Relaxed structures from a DFT study of an adlayer of atomic Ti on N/Ti-terminated TiN(100)

They can include metastable forms and reference structures, such as a clean host or a free molecule. Learned potentials proposed many of the starting structures, and made any amorphous part.

A slab (N48Ti56, net moment 5.7 μB), relaxed in rev-vdW-DF2 with the first 48 atoms held:
104
Lattice="10.7848 0 0 -4.148 9.9552 0 0 0 22.5" pbc="T T F"
N 0.01 0 6
Ti 2.084 0.415 6
N 4.158 0.83 6
Ti 6.232 1.244 6
N 8.306 1.659 6
Ti -0.405 2.074 6
N 1.669 2.489 6
Ti 3.743 2.904 6
N 5.817 3.318 6
Ti 7.891 3.733 6
N -0.82 4.148 6
Ti 1.254 4.563 6
N 3.328 4.978 6
Ti 5.402 5.392 6
N 7.476 5.807 6
Ti -1.234 6.222 6
N 0.84 6.637 6
Ti 2.914 7.052 6
N 4.988 7.466 6
Ti 7.062 7.881 6
N -1.649 8.296 6
Ti 0.425 8.711 6
N 2.499 9.126 6
Ti 4.573 9.54 6
Ti 0.01 0 8.115
N 2.084 0.415 8.115
Ti 4.158 0.83 8.115
N 6.232 1.244 8.115
Ti 8.306 1.659 8.115
N -0.405 2.074 8.115
Ti 1.669 2.489 8.115
N 3.743 2.904 8.115
Ti 5.817 3.318 8.115
N 7.891 3.733 8.115
Ti -0.82 4.148 8.115
N 1.254 4.563 8.115
Ti 3.328 4.978 8.115
N 5.402 5.392 8.115
Ti 7.476 5.807 8.115
N -1.234 6.222 8.115
Ti 0.84 6.637 8.115
N 2.914 7.052 8.115
Ti 4.988 7.466 8.115
N 7.062 7.881 8.115
Ti -1.649 8.296 8.115
N 0.425 8.711 8.115
Ti 2.499 9.126 8.115
N 4.573 9.54 8.115
N 4.158 0.83 10.207
Ti -0.405 2.074 10.205
N 5.817 3.318 10.207
Ti 1.254 4.563 10.205
N 7.476 5.807 10.207
Ti 2.914 7.052 10.205
N -1.649 8.296 10.207
Ti 4.573 9.54 10.205
N 0.005 0.003 10.254
Ti 2.083 0.415 10.277
Ti 6.233 1.244 10.277
N 8.311 1.656 10.253
N 1.664 2.492 10.254
Ti 3.743 2.904 10.278
Ti 7.892 3.732 10.277
N -0.815 4.145 10.253
N 3.324 4.981 10.254
Ti 5.402 5.393 10.277
Ti -1.234 6.221 10.277
N 0.844 6.634 10.253
N 4.983 7.47 10.254
Ti 7.061 7.882 10.277
Ti 0.426 8.71 10.277
N 2.504 9.123 10.253
Ti 10.742 0.035 12.309
Ti 4.158 0.83 12.26
Ti 8.359 1.624 12.309
Ti 1.616 2.524 12.309
Ti 5.817 3.318 12.26
Ti -0.766 4.113 12.309
Ti 3.275 5.013 12.309
Ti 7.477 5.807 12.26
Ti 0.893 6.601 12.309
Ti 4.934 7.502 12.309
Ti -1.649 8.296 12.26
Ti 2.552 9.09 12.309
N 2.075 0.421 12.359
N 6.242 1.238 12.359
N -0.405 2.074 12.382
N 3.734 2.91 12.359
N 7.901 3.727 12.359
N 1.254 4.563 12.382
N 5.393 5.399 12.359
N -1.225 6.216 12.359
N 2.914 7.052 12.382
N 7.052 7.888 12.359
N 0.435 8.705 12.359
N 4.573 9.541 12.382
Ti 2.246 0.307 14.316
Ti 6.071 1.352 14.317
Ti 3.904 2.796 14.316
Ti 7.729 3.841 14.317
Ti 5.564 5.285 14.316
Ti -1.397 6.331 14.317
Ti 7.225 7.772 14.316
Ti 0.263 8.82 14.317

A slab (N48Ti56, net moment 3.7 μB), relaxed in rev-vdW-DF2 with the first 48 atoms held:
104
Lattice="10.7848 0 0 -4.148 9.9552 0 0 0 22.5" pbc="T T F"
N 0.01 0 6
Ti 2.084 0.415 6
N 4.158 0.83 6
Ti 6.232 1.244 6
N 8.306 1.659 6
Ti -0.405 2.074 6
N 1.669 2.489 6
Ti 3.743 2.904 6
N 5.817 3.318 6
Ti 7.891 3.733 6
N -0.82 4.148 6
Ti 1.254 4.563 6
N 3.328 4.978 6
Ti 5.402 5.392 6
N 7.476 5.807 6
Ti -1.234 6.222 6
N 0.84 6.637 6
Ti 2.914 7.052 6
N 4.988 7.466 6
Ti 7.062 7.881 6
N -1.649 8.296 6
Ti 0.425 8.711 6
N 2.499 9.126 6
Ti 4.573 9.54 6
Ti 0.01 0 8.115
N 2.084 0.415 8.115
Ti 4.158 0.83 8.115
N 6.232 1.244 8.115
Ti 8.306 1.659 8.115
N -0.405 2.074 8.115
Ti 1.669 2.489 8.115
N 3.743 2.904 8.115
Ti 5.817 3.318 8.115
N 7.891 3.733 8.115
Ti -0.82 4.148 8.115
N 1.254 4.563 8.115
Ti 3.328 4.978 8.115
N 5.402 5.392 8.115
Ti 7.476 5.807 8.115
N -1.234 6.222 8.115
Ti 0.84 6.637 8.115
N 2.914 7.052 8.115
Ti 4.988 7.466 8.115
N 7.062 7.881 8.115
Ti -1.649 8.296 8.115
N 0.425 8.711 8.115
Ti 2.499 9.126 8.115
N 4.573 9.54 8.115
N 0.013 0.001 10.202
N 4.162 0.839 10.242
N 8.305 1.664 10.244
Ti 3.737 2.888 10.2
N 5.816 3.316 10.246
Ti 7.907 3.733 10.209
Ti 1.239 4.563 10.209
N 3.329 4.98 10.246
Ti 5.408 5.408 10.2
N 0.84 6.632 10.244
N 4.983 7.457 10.242
N -1.652 8.294 10.202
N 2.499 9.126 10.191
Ti 2.09 0.419 10.28
Ti 6.239 1.22 10.286
Ti -0.402 2.068 10.297
N 1.671 2.494 10.252
N -0.82 4.148 10.268
N 7.475 5.801 10.252
Ti -1.237 6.228 10.297
Ti 2.906 7.076 10.286
Ti 7.056 7.877 10.28
Ti 0.417 8.715 10.261
Ti 4.581 9.536 10.262
Ti 5.804 3.357 12.241
Ti 3.341 4.939 12.241
Ti 0.026 0.007 12.258
N 2.104 0.432 12.35
Ti 4.17 0.916 12.318
Ti 8.269 1.723 12.316
Ti 1.71 2.564 12.314
Ti -0.82 4.148 12.298
Ti 7.435 5.732 12.314
Ti 0.876 6.572 12.316
Ti 4.976 7.38 12.318
Ti -1.665 8.289 12.259
N 0.406 8.719 12.292
Ti 2.499 9.126 12.252
N 4.592 9.532 12.292
N -0.401 2.082 12.412
N 3.749 2.935 12.371
N 7.872 3.735 12.371
N 1.274 4.56 12.371
N 5.396 5.361 12.371
N -1.238 6.214 12.411
N 7.041 7.864 12.35
N 6.237 1.252 12.468
N 2.909 7.044 12.467
Ti 2.019 0.267 14.32
Ti 7.127 8.03 14.32
Ti 0.35 8.719 14.251
Ti 4.646 9.531 14.251
Ti -0.364 1.753 14.361
Ti -1.274 6.542 14.361
Ti 6.356 0.624 14.462
Ti 2.789 7.671 14.462

A slab (N48Ti58, net moment 7.5 μB), relaxed in rev-vdW-DF2 with the first 48 atoms held:
106
Lattice="10.7848 0 0 -4.148 9.9552 0 0 0 22.5" pbc="T T F"
N 0.01 0 6
Ti 2.084 0.415 6
N 4.158 0.83 6
Ti 6.232 1.244 6
N 8.306 1.659 6
Ti -0.405 2.074 6
N 1.669 2.489 6
Ti 3.743 2.904 6
N 5.817 3.318 6
Ti 7.891 3.733 6
N -0.82 4.148 6
Ti 1.254 4.563 6
N 3.328 4.978 6
Ti 5.402 5.392 6
N 7.476 5.807 6
Ti -1.234 6.222 6
N 0.84 6.637 6
Ti 2.914 7.052 6
N 4.988 7.466 6
Ti 7.062 7.881 6
N -1.649 8.296 6
Ti 0.425 8.711 6
N 2.499 9.126 6
Ti 4.573 9.54 6
Ti 0.01 0 8.115
N 2.084 0.415 8.115
Ti 4.158 0.83 8.115
N 6.232 1.244 8.115
Ti 8.306 1.659 8.115
N -0.405 2.074 8.115
Ti 1.669 2.489 8.115
N 3.743 2.904 8.115
Ti 5.817 3.318 8.115
N 7.891 3.733 8.115
Ti -0.82 4.148 8.115
N 1.254 4.563 8.115
Ti 3.328 4.978 8.115
N 5.402 5.392 8.115
Ti 7.476 5.807 8.115
N -1.234 6.222 8.115
Ti 0.84 6.637 8.115
N 2.914 7.052 8.115
Ti 4.988 7.466 8.115
N 7.062 7.881 8.115
Ti -1.649 8.296 8.115
N 0.425 8.711 8.115
Ti 2.499 9.126 8.115
N 4.573 9.54 8.115
N 0.006 0.003 10.246
N 4.162 0.827 10.246
Ti 6.228 1.247 10.198
N 1.67 2.486 10.219
N 5.821 3.316 10.246
N -0.823 4.143 10.216
N 3.332 4.978 10.219
N 7.473 5.807 10.219
N 0.843 6.642 10.216
N 4.984 7.469 10.246
N -1.65 8.299 10.219
Ti 4.577 9.538 10.198
Ti 2.084 0.415 10.284
N 8.306 1.659 10.252
Ti -0.4 2.073 10.287
Ti 3.746 2.902 10.289
Ti 7.889 3.737 10.287
Ti 1.255 4.562 10.268
Ti 5.402 5.392 10.284
Ti -1.235 6.223 10.268
Ti 2.916 7.048 10.287
Ti 7.059 7.883 10.289
Ti 0.42 8.712 10.287
N 2.499 9.126 10.252
Ti 4.229 0.835 12.324
Ti 8.27 1.605 12.304
Ti 1.683 2.493 12.29
Ti 5.84 3.251 12.324
Ti -0.823 4.143 12.282
N 1.246 4.568 12.323
Ti 3.33 4.964 12.29
Ti 7.475 5.821 12.29
N -1.226 6.217 12.323
Ti 0.843 6.642 12.282
Ti 4.965 7.534 12.324
Ti -1.663 8.292 12.29
Ti 2.535 9.18 12.304
Ti 6.575 9.95 12.324
N 2.084 0.415 12.353
N 6.252 1.231 12.36
N -0.407 2.074 12.383
N 3.757 2.894 12.383
N 7.892 3.731 12.382
N 5.402 5.392 12.353
N 2.912 7.054 12.382
N 7.048 7.89 12.383
N 0.427 8.71 12.382
N 4.553 9.553 12.36
Ti 2.084 0.415 14.309
Ti -0.244 2.219 14.346
Ti 7.963 3.937 14.346
Ti 1.247 4.568 14.323
Ti 5.402 5.392 14.309
Ti -1.227 6.218 14.322
Ti 2.841 6.848 14.346
Ti 0.265 8.565 14.346
Ti 3.61 2.992 14.368
Ti 7.194 7.792 14.369

A slab (N48Ti58, net moment 7.7 μB), relaxed in rev-vdW-DF2 with the first 48 atoms held:
106
Lattice="10.7848 0 0 -4.148 9.9552 0 0 0 22.5" pbc="T T F"
N 0.01 0 6
Ti 2.084 0.415 6
N 4.158 0.83 6
Ti 6.232 1.244 6
N 8.306 1.659 6
Ti -0.405 2.074 6
N 1.669 2.489 6
Ti 3.743 2.904 6
N 5.817 3.318 6
Ti 7.891 3.733 6
N -0.82 4.148 6
Ti 1.254 4.563 6
N 3.328 4.978 6
Ti 5.402 5.392 6
N 7.476 5.807 6
Ti -1.234 6.222 6
N 0.84 6.637 6
Ti 2.914 7.052 6
N 4.988 7.466 6
Ti 7.062 7.881 6
N -1.649 8.296 6
Ti 0.425 8.711 6
N 2.499 9.126 6
Ti 4.573 9.54 6
Ti 0.01 0 8.115
N 2.084 0.415 8.115
Ti 4.158 0.83 8.115
N 6.232 1.244 8.115
Ti 8.306 1.659 8.115
N -0.405 2.074 8.115
Ti 1.669 2.489 8.115
N 3.743 2.904 8.115
Ti 5.817 3.318 8.115
N 7.891 3.733 8.115
Ti -0.82 4.148 8.115
N 1.254 4.563 8.115
Ti 3.328 4.978 8.115
N 5.402 5.392 8.115
Ti 7.476 5.807 8.115
N -1.234 6.222 8.115
Ti 0.84 6.637 8.115
N 2.914 7.052 8.115
Ti 4.988 7.466 8.115
N 7.062 7.881 8.115
Ti -1.649 8.296 8.115
N 0.425 8.711 8.115
Ti 2.499 9.126 8.115
N 4.573 9.54 8.115
N 0.009 0.001 10.22
N 4.156 0.822 10.244
N 8.301 1.663 10.219
N 1.669 2.489 10.216
N 5.823 3.315 10.219
N -0.818 4.155 10.244
N 3.329 4.977 10.22
N 7.483 5.811 10.244
Ti -1.237 6.218 10.197
N 4.987 7.466 10.216
Ti 0.428 8.716 10.198
N 2.492 9.121 10.244
Ti 2.081 0.422 10.287
Ti 6.228 1.238 10.287
Ti -0.41 2.08 10.276
Ti 3.748 2.896 10.277
Ti 7.895 3.74 10.286
Ti 1.258 4.555 10.286
Ti 5.41 5.391 10.277
N 0.838 6.638 10.254
Ti 2.922 7.052 10.286
Ti 7.054 7.881 10.286
N -1.648 8.295 10.254
Ti 4.565 9.542 10.276
Ti 4.156 0.761 12.324
Ti 8.3 1.663 12.287
N -0.417 2.087 12.338
Ti 1.669 2.49 12.286
N 3.756 2.89 12.337
Ti 5.822 3.315 12.287
Ti -0.818 4.217 12.324
Ti 3.322 4.982 12.289
N 5.419 5.386 12.337
Ti 7.54 5.835 12.322
Ti 0.791 6.669 12.303
Ti 4.988 7.466 12.285
Ti -1.599 8.262 12.302
Ti 2.435 9.096 12.324
N 4.556 9.547 12.338
Ti -4.132 9.952 12.29
N 2.08 0.41 12.386
N 6.22 1.226 12.377
N 7.903 3.752 12.376
N 1.258 4.567 12.386
N -1.219 6.244 12.358
N 2.911 7.047 12.386
N 7.064 7.886 12.386
N 0.41 8.688 12.358
Ti -0.418 2.041 14.313
Ti 3.756 2.937 14.313
Ti 5.377 5.367 14.313
Ti 4.599 9.565 14.313
Ti 1.944 0.596 14.358
Ti 6.307 1.358 14.351
Ti 7.815 3.621 14.351
Ti 1.394 4.383 14.358
Ti 3.134 6.991 14.358
Ti 6.841 7.94 14.359

A slab (N48Ti58, net moment 7.3 μB), relaxed in rev-vdW-DF2 with the first 48 atoms held:
106
Lattice="10.7848 0 0 -4.148 9.9552 0 0 0 22.5" pbc="T T F"
N 0.01 0 6
Ti 2.084 0.415 6
N 4.158 0.83 6
Ti 6.232 1.244 6
N 8.306 1.659 6
Ti -0.405 2.074 6
N 1.669 2.489 6
Ti 3.743 2.904 6
N 5.817 3.318 6
Ti 7.891 3.733 6
N -0.82 4.148 6
Ti 1.254 4.563 6
N 3.328 4.978 6
Ti 5.402 5.392 6
N 7.476 5.807 6
Ti -1.234 6.222 6
N 0.84 6.637 6
Ti 2.914 7.052 6
N 4.988 7.466 6
Ti 7.062 7.881 6
N -1.649 8.296 6
Ti 0.425 8.711 6
N 2.499 9.126 6
Ti 4.573 9.54 6
Ti 0.01 0 8.115
N 2.084 0.415 8.115
Ti 4.158 0.83 8.115
N 6.232 1.244 8.115
Ti 8.306 1.659 8.115
N -0.405 2.074 8.115
Ti 1.669 2.489 8.115
N 3.743 2.904 8.115
Ti 5.817 3.318 8.115
N 7.891 3.733 8.115
Ti -0.82 4.148 8.115
N 1.254 4.563 8.115
Ti 3.328 4.978 8.115
N 5.402 5.392 8.115
Ti 7.476 5.807 8.115
N -1.234 6.222 8.115
Ti 0.84 6.637 8.115
N 2.914 7.052 8.115
Ti 4.988 7.466 8.115
N 7.062 7.881 8.115
Ti -1.649 8.296 8.115
N 0.425 8.711 8.115
Ti 2.499 9.126 8.115
N 4.573 9.54 8.115
N 4.158 0.83 10.218
N 8.306 1.662 10.207
N 1.674 2.494 10.217
N 5.823 3.324 10.243
N -0.822 4.151 10.247
N 3.329 4.979 10.244
Ti 5.396 5.393 10.201
Ti -1.228 6.221 10.201
N 0.839 6.636 10.244
N 4.99 7.464 10.247
N -1.655 8.29 10.243
N 2.494 9.12 10.217
N -4.138 9.953 10.207
Ti 2.087 0.416 10.271
Ti 6.229 1.243 10.271
Ti -0.399 2.074 10.272
Ti 3.748 2.908 10.285
Ti 7.897 3.719 10.29
Ti 1.257 4.564 10.294
N 7.476 5.807 10.262
Ti 2.911 7.05 10.294
Ti 7.056 7.895 10.29
Ti 0.42 8.706 10.285
Ti 4.567 9.541 10.272
N 2.089 0.417 12.327
Ti 4.158 0.83 12.284
N 6.227 1.242 12.328
Ti 8.307 1.667 12.276
N -0.391 2.068 12.335
Ti 1.674 2.502 12.285
Ti 5.827 3.383 12.317
Ti -0.851 4.196 12.323
Ti 3.391 4.994 12.325
N 5.414 5.398 12.34
Ti 7.476 5.807 12.275
N -1.246 6.216 12.341
Ti 0.777 6.621 12.325
Ti 5.019 7.419 12.323
Ti -1.659 8.232 12.317
Ti 2.494 9.112 12.285
N 4.559 9.546 12.335
Ti -4.139 9.948 12.276
N 3.765 2.912 12.37
N 7.892 3.742 12.45
N 1.252 4.567 12.387
N 2.916 7.048 12.387
N 7.061 7.873 12.45
N 0.403 8.702 12.37
Ti 2.096 0.488 14.307
Ti 6.22 1.171 14.307
Ti -0.364 1.965 14.317
Ti 3.685 2.816 14.347
Ti 0.482 8.798 14.347
Ti 4.532 9.649 14.317
Ti 7.971 3.292 14.422
Ti 1.331 4.468 14.351
Ti 2.836 7.147 14.351
Ti 6.982 8.322 14.422

A slab (N48Ti60, net moment 9.8 μB), relaxed in rev-vdW-DF2 with the first 48 atoms held:
108
Lattice="10.7848 0 0 -4.148 9.9552 0 0 0 22.5" pbc="T T F"
N 0.01 0 6
Ti 2.084 0.415 6
N 4.158 0.83 6
Ti 6.232 1.244 6
N 8.306 1.659 6
Ti -0.405 2.074 6
N 1.669 2.489 6
Ti 3.743 2.904 6
N 5.817 3.318 6
Ti 7.891 3.733 6
N -0.82 4.148 6
Ti 1.254 4.563 6
N 3.328 4.978 6
Ti 5.402 5.392 6
N 7.476 5.807 6
Ti -1.234 6.222 6
N 0.84 6.637 6
Ti 2.914 7.052 6
N 4.988 7.466 6
Ti 7.062 7.881 6
N -1.649 8.296 6
Ti 0.425 8.711 6
N 2.499 9.126 6
Ti 4.573 9.54 6
Ti 0.01 0 8.115
N 2.084 0.415 8.115
Ti 4.158 0.83 8.115
N 6.232 1.244 8.115
Ti 8.306 1.659 8.115
N -0.405 2.074 8.115
Ti 1.669 2.489 8.115
N 3.743 2.904 8.115
Ti 5.817 3.318 8.115
N 7.891 3.733 8.115
Ti -0.82 4.148 8.115
N 1.254 4.563 8.115
Ti 3.328 4.978 8.115
N 5.402 5.392 8.115
Ti 7.476 5.807 8.115
N -1.234 6.222 8.115
Ti 0.84 6.637 8.115
N 2.914 7.052 8.115
Ti 4.988 7.466 8.115
N 7.062 7.881 8.115
Ti -1.649 8.296 8.115
N 0.425 8.711 8.115
Ti 2.499 9.126 8.115
N 4.573 9.54 8.115
N 0.01 0 10.231
N 4.158 0.83 10.231
N 8.306 1.659 10.231
N 1.669 2.489 10.231
N 5.817 3.318 10.231
N -0.819 4.148 10.231
N 3.329 4.978 10.231
N 7.477 5.807 10.231
N 0.84 6.637 10.231
N 4.988 7.466 10.231
N -1.649 8.296 10.231
N 2.499 9.126 10.231
Ti 2.084 0.415 10.278
Ti 6.233 1.245 10.277
Ti -0.405 2.074 10.278
Ti 3.744 2.903 10.278
Ti 7.892 3.733 10.276
Ti 1.255 4.563 10.278
Ti 5.403 5.392 10.278
Ti -1.234 6.223 10.277
Ti 2.914 7.052 10.278
Ti 7.062 7.881 10.278
Ti 0.425 8.711 10.277
Ti 4.573 9.54 10.278
Ti 0.01 0 12.31
Ti 4.159 0.83 12.311
Ti 8.306 1.66 12.311
Ti 1.669 2.489 12.31
Ti 5.818 3.319 12.31
Ti -0.819 4.149 12.31
Ti 3.329 4.978 12.31
Ti 7.478 5.808 12.31
Ti 0.84 6.638 12.311
Ti 4.988 7.466 12.31
Ti -1.648 8.296 12.311
Ti 2.499 9.126 12.311
N 2.084 0.415 12.358
N 6.233 1.245 12.358
N -0.404 2.074 12.358
N 3.744 2.904 12.358
N 7.892 3.734 12.357
N 1.254 4.563 12.358
N 5.403 5.392 12.358
N -1.233 6.223 12.359
N 2.914 7.052 12.358
N 7.062 7.881 12.358
N 0.425 8.712 12.358
N 4.573 9.541 12.358
Ti 2.084 0.414 14.353
Ti 6.233 1.246 14.353
Ti -0.404 2.075 14.353
Ti 3.744 2.904 14.353
Ti 7.892 3.734 14.352
Ti 1.255 4.564 14.353
Ti 5.404 5.393 14.353
Ti -1.234 6.223 14.354
Ti 2.914 7.051 14.353
Ti 7.063 7.881 14.353
Ti 0.426 8.711 14.354
Ti 4.574 9.54 14.353

A slab (N48Ti60, net moment 7.4 μB), relaxed in rev-vdW-DF2 with the first 48 atoms held:
108
Lattice="10.7848 0 0 -4.148 9.9552 0 0 0 22.5" pbc="T T F"
N 0.01 0 6
Ti 2.084 0.415 6
N 4.158 0.83 6
Ti 6.232 1.244 6
N 8.306 1.659 6
Ti -0.405 2.074 6
N 1.669 2.489 6
Ti 3.743 2.904 6
N 5.817 3.318 6
Ti 7.891 3.733 6
N -0.82 4.148 6
Ti 1.254 4.563 6
N 3.328 4.978 6
Ti 5.402 5.392 6
N 7.476 5.807 6
Ti -1.234 6.222 6
N 0.84 6.637 6
Ti 2.914 7.052 6
N 4.988 7.466 6
Ti 7.062 7.881 6
N -1.649 8.296 6
Ti 0.425 8.711 6
N 2.499 9.126 6
Ti 4.573 9.54 6
Ti 0.01 0 8.115
N 2.084 0.415 8.115
Ti 4.158 0.83 8.115
N 6.232 1.244 8.115
Ti 8.306 1.659 8.115
N -0.405 2.074 8.115
Ti 1.669 2.489 8.115
N 3.743 2.904 8.115
Ti 5.817 3.318 8.115
N 7.891 3.733 8.115
Ti -0.82 4.148 8.115
N 1.254 4.563 8.115
Ti 3.328 4.978 8.115
N 5.402 5.392 8.115
Ti 7.476 5.807 8.115
N -1.234 6.222 8.115
Ti 0.84 6.637 8.115
N 2.914 7.052 8.115
Ti 4.988 7.466 8.115
N 7.062 7.881 8.115
Ti -1.649 8.296 8.115
N 0.425 8.711 8.115
Ti 2.499 9.126 8.115
N 4.573 9.54 8.115
N 0.011 0 10.238
Ti 2.084 0.416 10.193
N 4.159 0.832 10.244
N 8.306 1.66 10.231
N 1.673 2.49 10.236
N -0.823 4.146 10.223
N 3.33 4.972 10.228
N 7.474 5.809 10.23
N 0.838 6.638 10.218
N 4.992 7.465 10.223
N -1.65 8.298 10.237
N 2.497 9.129 10.223
Ti 6.232 1.254 10.284
Ti -0.407 2.075 10.28
Ti 3.753 2.906 10.29
N 5.813 3.316 10.257
Ti 7.877 3.731 10.281
Ti 1.255 4.564 10.273
Ti 5.404 5.381 10.28
Ti -1.238 6.222 10.274
Ti 2.916 7.05 10.271
Ti 7.062 7.882 10.282
Ti 0.425 8.709 10.276
Ti 4.573 9.541 10.277
Ti 0.065 0.014 12.313
N 2.089 0.417 12.321
Ti 4.109 0.815 12.31
Ti 8.32 1.659 12.3
Ti 1.673 2.442 12.306
Ti -0.814 4.141 12.293
N 1.251 4.562 12.345
Ti 3.319 4.974 12.297
Ti 7.475 5.813 12.301
N -1.238 6.228 12.344
Ti 0.837 6.642 12.288
N 2.916 7.046 12.343
Ti 4.989 7.473 12.293
Ti -1.659 8.35 12.309
Ti 2.493 9.118 12.293
N 4.58 9.54 12.349
N 6.233 1.24 12.366
N -0.396 2.069 12.377
N 3.734 2.895 12.392
Ti 5.811 3.312 12.426
N 7.885 3.737 12.362
N 5.396 5.389 12.361
N 7.069 7.89 12.373
N 0.414 8.714 12.374
Ti 1.211 4.627 14.329
Ti -1.198 6.225 14.322
Ti 2.871 7.078 14.34
Ti 4.581 9.491 14.328
Ti 6.297 1.111 14.358
Ti -0.449 2.121 14.37
Ti 3.624 2.93 14.398
Ti 8.007 3.761 14.369
Ti 5.358 5.513 14.37
Ti 7.02 7.839 14.356
Ti 0.487 8.597 14.361
Ti 5.792 3.306 15.567

A slab (N48Ti62, net moment 4.1 μB), relaxed in rev-vdW-DF2 with the first 48 atoms held:
110
Lattice="10.7848 0 0 -4.148 9.9552 0 0 0 22.5" pbc="T T F"
N 0.01 0 6
Ti 2.084 0.415 6
N 4.158 0.83 6
Ti 6.232 1.244 6
N 8.306 1.659 6
Ti -0.405 2.074 6
N 1.669 2.489 6
Ti 3.743 2.904 6
N 5.817 3.318 6
Ti 7.891 3.733 6
N -0.82 4.148 6
Ti 1.254 4.563 6
N 3.328 4.978 6
Ti 5.402 5.392 6
N 7.476 5.807 6
Ti -1.234 6.222 6
N 0.84 6.637 6
Ti 2.914 7.052 6
N 4.988 7.466 6
Ti 7.062 7.881 6
N -1.649 8.296 6
Ti 0.425 8.711 6
N 2.499 9.126 6
Ti 4.573 9.54 6
Ti 0.01 0 8.115
N 2.084 0.415 8.115
Ti 4.158 0.83 8.115
N 6.232 1.244 8.115
Ti 8.306 1.659 8.115
N -0.405 2.074 8.115
Ti 1.669 2.489 8.115
N 3.743 2.904 8.115
Ti 5.817 3.318 8.115
N 7.891 3.733 8.115
Ti -0.82 4.148 8.115
N 1.254 4.563 8.115
Ti 3.328 4.978 8.115
N 5.402 5.392 8.115
Ti 7.476 5.807 8.115
N -1.234 6.222 8.115
Ti 0.84 6.637 8.115
N 2.914 7.052 8.115
Ti 4.988 7.466 8.115
N 7.062 7.881 8.115
Ti -1.649 8.296 8.115
N 0.425 8.711 8.115
Ti 2.499 9.126 8.115
N 4.573 9.54 8.115
N 0.01 0 10.228
N 8.303 1.657 10.226
N 1.674 2.486 10.229
N 5.816 3.315 10.226
N -0.818 4.147 10.215
N 3.328 4.978 10.228
N 7.475 5.808 10.215
N 0.841 6.64 10.226
N 4.983 7.469 10.229
N -1.647 8.298 10.226
Ti 2.096 0.417 10.28
N 4.161 0.828 10.262
Ti 6.225 1.235 10.276
Ti -0.401 2.069 10.267
Ti 3.745 2.892 10.28
Ti 7.891 3.732 10.263
Ti 1.26 4.562 10.268
Ti 5.397 5.394 10.268
Ti -1.233 6.223 10.264
Ti 2.912 7.063 10.28
Ti 7.058 7.886 10.268
Ti 0.431 8.72 10.277
N 2.496 9.127 10.262
Ti 4.561 9.538 10.28
Ti 0.009 0.001 12.301
Ti 8.321 1.663 12.286
Ti 1.669 2.488 12.299
Ti 5.816 3.333 12.287
N 7.9 3.746 12.332
Ti -0.811 4.141 12.28
Ti 3.329 4.977 12.302
Ti 7.467 5.813 12.28
N -1.243 6.209 12.332
Ti 0.842 6.622 12.287
Ti 4.987 7.467 12.299
Ti -1.665 8.292 12.286
N 2.085 0.415 12.367
Ti 4.17 0.822 12.418
N 6.242 1.26 12.374
N -0.402 2.073 12.353
N 3.744 2.902 12.367
N 1.256 4.56 12.354
N 5.401 5.395 12.353
N 2.913 7.053 12.368
N 7.059 7.882 12.354
N 0.415 8.695 12.374
Ti 2.487 9.134 12.418
N 4.571 9.541 12.367
Ti 7.961 3.837 14.327
Ti -1.304 6.118 14.327
Ti 2.007 0.443 14.38
Ti 6.417 1.518 14.38
Ti -0.425 2.124 14.355
Ti 3.686 2.964 14.38
Ti 1.202 4.561 14.355
Ti 5.456 5.393 14.355
Ti 2.971 6.991 14.38
Ti 7.081 7.832 14.355
Ti 0.24 8.438 14.38
Ti 4.65 9.513 14.38
Ti 4.307 0.732 15.671
Ti 2.351 9.225 15.671
